Relaxed surfaces of BiAsO4 (I41/a)

Miller indices refer to the conventional cell with roughly a = 5.1 Å, c = 11.6 Å. A slab's termination, or an adsorbate's site, needn't be the most stable one. Unless it was free, the lattice is the bulk crystal's, which may come from another functional.

A (001) slab (4 As, 4 Bi and 16 O atoms), relaxed in r2SCAN+rVV10:
24
Lattice="5.0822 0 0 0 5.0822 0 0 0 25.0035" pbc="T T F"
O 3.904 2.994 7.281
O 1.178 4.629 7.281
As 0 3.812 8.137
Bi 2.541 1.271 8.226
O 0.789 2.588 9.095
O 4.294 5.036 9.095
O 1.83 0.015 10.138
O 3.252 2.526 10.138
Bi 0 1.271 11.042
As 2.541 3.812 11.017
O 1.293 3.122 11.93
O 3.789 4.501 11.93
O 1.293 0.581 13.074
O 3.789 1.96 13.074
As 2.541 1.271 13.986
Bi 0 3.812 13.962
O 1.83 2.556 14.866
O 3.252 5.067 14.866
O 0.789 0.047 15.908
O 4.294 2.495 15.908
Bi 2.541 3.812 16.778
As 0 1.271 16.867
O 3.904 0.453 17.723
O 1.178 2.088 17.723

A (101) slab (6 As, 6 Bi and 24 O atoms), relaxed in r2SCAN+rVV10:
36
Lattice="5.0822 0 0 -2.5411 6.3522 0 0 0 27.2691" pbc="T T F"
O 2.097 2.907 7.148
Bi 3.735 1.103 7.43
O 0.608 5.263 7.548
O 0.559 0.083 8.056
As 1.176 3.817 8.197
O -0.256 2.864 8.563
O 2.681 1.206 9.321
As 1.257 0.236 9.572
O 1.927 4.085 9.723
O -0.619 5.234 10.342
O 0.105 0.875 10.619
Bi 3.769 2.998 10.644
Bi 1.25 5.62 11.926
O 2.481 1.373 12.023
O 0.568 3.312 12.278
O 3.091 4.348 12.728
As 1.259 1.962 13.036
O -0.032 0.874 13.356
O 0.032 5.731 13.913
As -1.259 4.643 14.233
O 1.991 2.257 14.541
O -0.568 3.293 14.991
O 2.602 5.232 15.247
Bi 3.832 0.985 15.343
Bi 1.314 3.607 16.625
O -0.105 5.73 16.65
O 0.619 1.371 16.928
O 3.156 2.52 17.546
As 1.284 0.017 17.697
O 2.402 5.399 17.948
O 0.256 3.742 18.706
As 3.906 2.788 19.072
O 1.983 0.17 19.213
O 4.474 1.342 19.721
Bi 1.348 5.502 19.84
O 2.985 3.698 20.121

A (114) slab (10 As, 10 Bi and 40 O atoms), relaxed in r2SCAN+rVV10:
60
Lattice="7.1874 0 0 3.5937 9.2494 0 0 0 27.7927" pbc="T T F"
O 7.551 4.389 7.528
As 6.492 4.234 8.827
Bi 2.372 4.432 8.798
O 5.932 2.671 9.034
O 5.121 5.248 8.995
O 6.852 7.335 8.992
O 9.53 6.708 9.321
O 2.564 2.22 9.421
O 4.997 0.03 9.698
Bi 4.852 7.362 9.832
As 8.23 7.656 9.93
O 7.765 4.578 9.997
Bi 6.043 1.514 10.986
As 2.525 1.676 11.01
O 3.102 4.583 11.141
O 5.799 9.236 11.14
O 7.768 7.149 11.493
O 5.869 3.928 11.688
O 10.256 8.518 11.703
O 1.251 2.458 11.779
O 4.98 6.435 11.836
O 4.004 1.88 11.857
As 4.482 4.787 12.111
Bi 8.061 4.773 12.288
Bi 6.273 8.152 13.24
As 9.898 8.097 13.29
O 9.544 6.443 13.456
O 6.641 1.766 13.614
O 4.119 4.34 13.695
O 8.48 8.977 13.743
O 2.301 1.144 14.05
O 6.662 5.781 14.097
O 4.14 8.355 14.178
O 8.424 3.678 14.336
As 0.883 2.024 14.503
Bi 4.508 1.97 14.552
Bi 2.72 5.348 15.504
As 6.299 5.334 15.682
O 6.777 8.241 15.936
O 5.801 3.687 15.956
O 9.53 7.663 16.013
O 7.713 1.603 16.09
O 4.912 6.193 16.105
O 3.013 2.973 16.299
O 4.982 0.885 16.653
O 7.679 5.538 16.651
As 8.256 8.445 16.782
Bi 4.738 8.607 16.806
O 3.017 5.544 17.796
As 2.551 2.466 17.863
Bi 5.929 2.759 17.96
O 2.191 0.842 18.094
O 8.217 7.901 18.372
O 8.438 3.414 18.472
O 3.929 2.786 18.801
O 5.661 4.873 18.797
O 4.849 7.451 18.758
Bi 8.409 5.69 18.995
As 4.289 5.887 18.966
O 3.23 5.733 20.265

A (112) slab (8 As, 8 Bi and 32 O atoms), relaxed in r2SCAN+rVV10:
48
Lattice="6.8416 0 0 0 7.1874 0 0 0 26.9468" pbc="T T F"
O 3.286 0.655 7.175
O 6.377 0.364 8.135
O 1.588 5.72 8.194
O 5.891 4.837 8.703
As 3.47 0.905 8.756
Bi 6.731 2.386 8.888
As 0.116 6.143 8.873
Bi 3.409 4.692 8.99
O 4.543 2.222 9.114
O 2.045 1.416 9.613
O 3.945 6.686 9.719
O 1.712 4.152 10.355
O 0.191 6.593 10.541
O 6.556 2.302 11.119
O 4.499 4.126 11.141
O 4.134 1.309 11.783
Bi 1.778 0.913 11.883
As 5.071 2.718 11.904
Bi 5.198 6.307 11.947
As 1.722 4.513 12.008
O 2.68 5.901 12.185
O 0.185 4.853 12.657
O 2.253 3.084 12.762
O 6.613 0.54 13.388
O 5.183 3.054 13.559
O 2.701 0.51 14.184
O 4.769 5.928 14.29
O 2.274 4.881 14.762
As 3.232 6.268 14.938
As 6.725 0.876 15.043
Bi 6.598 4.474 15
Bi 3.176 2.681 15.063
O 0.82 2.285 15.164
O 5.24 1.292 15.828
O 0.455 6.655 15.806
O 4.763 4.188 16.405
O 3.242 6.629 16.592
O 1.009 4.095 17.227
O 2.909 2.178 17.334
O 0.411 1.371 17.833
Bi 1.545 6.089 17.957
Bi 5.064 1.207 18.059
As 4.838 4.638 18.074
As 1.484 2.689 18.191
O 5.904 5.944 18.244
O 5.419 3.229 18.812
O 3.366 5.061 18.753
O 1.668 2.938 19.772

A (101) slab (10 As, 10 Bi and 40 O atoms), relaxed in r2SCAN+rVV10 with the first 24 atoms held:
60
Lattice="5.0822 0 0 -2.5411 6.3522 0 0 0 36.5849" pbc="T T F"
O -0.022 5.752 13.925
As -1.271 4.636 14.217
O 1.984 2.299 14.559
O -0.557 3.307 14.999
O 2.563 5.181 15.233
Bi 3.812 0.952 15.381
Bi 1.271 3.62 16.546
O -0.022 5.743 16.694
O 0.557 1.265 16.928
O 3.098 2.273 17.368
As -1.271 6.288 17.71
O 2.563 5.172 18.002
O -0.022 3.719 18.583
As 3.812 2.603 18.875
O 1.984 0.266 19.217
O 4.525 1.274 19.657
O 2.563 3.148 19.891
Bi 1.271 5.271 20.039
Bi 1.271 1.587 21.204
O -0.022 3.71 21.352
O -1.984 5.584 21.586
O 3.098 0.24 22.026
As -1.271 4.255 22.368
O 2.563 3.139 22.66
O 2.122 2.954 7.167
Bi 3.74 1.143 7.445
O 0.613 5.298 7.569
O 0.568 0.109 8.057
As 1.189 3.855 8.216
O -0.234 2.888 8.577
O 2.68 1.237 9.333
As 1.264 0.255 9.573
O 1.937 4.127 9.744
O -0.606 5.261 10.351
O 0.106 0.884 10.623
Bi 3.78 3.024 10.668
Bi 1.258 5.661 11.927
O 2.507 1.404 12.046
O 0.563 3.321 12.291
O 3.083 4.335 12.715
As 1.262 1.974 13.049
O 0.005 0.857 13.353
O -0.005 1.682 23.232
As 3.82 0.565 23.536
O -0.542 4.556 23.87
O 1.978 5.571 24.294
O 2.575 1.135 24.539
Bi 1.283 3.231 24.658
Bi -1.239 5.867 25.917
O -0.106 1.655 25.962
O 3.148 3.63 26.233
O 0.604 4.764 26.841
As 3.819 2.284 27.012
O 2.402 1.302 27.251
O -2.307 6.003 28.008
As 1.353 5.037 28.369
O -0.568 2.43 28.528
O 1.928 3.593 29.015
Bi 1.342 1.396 29.14
O 0.419 5.937 29.418
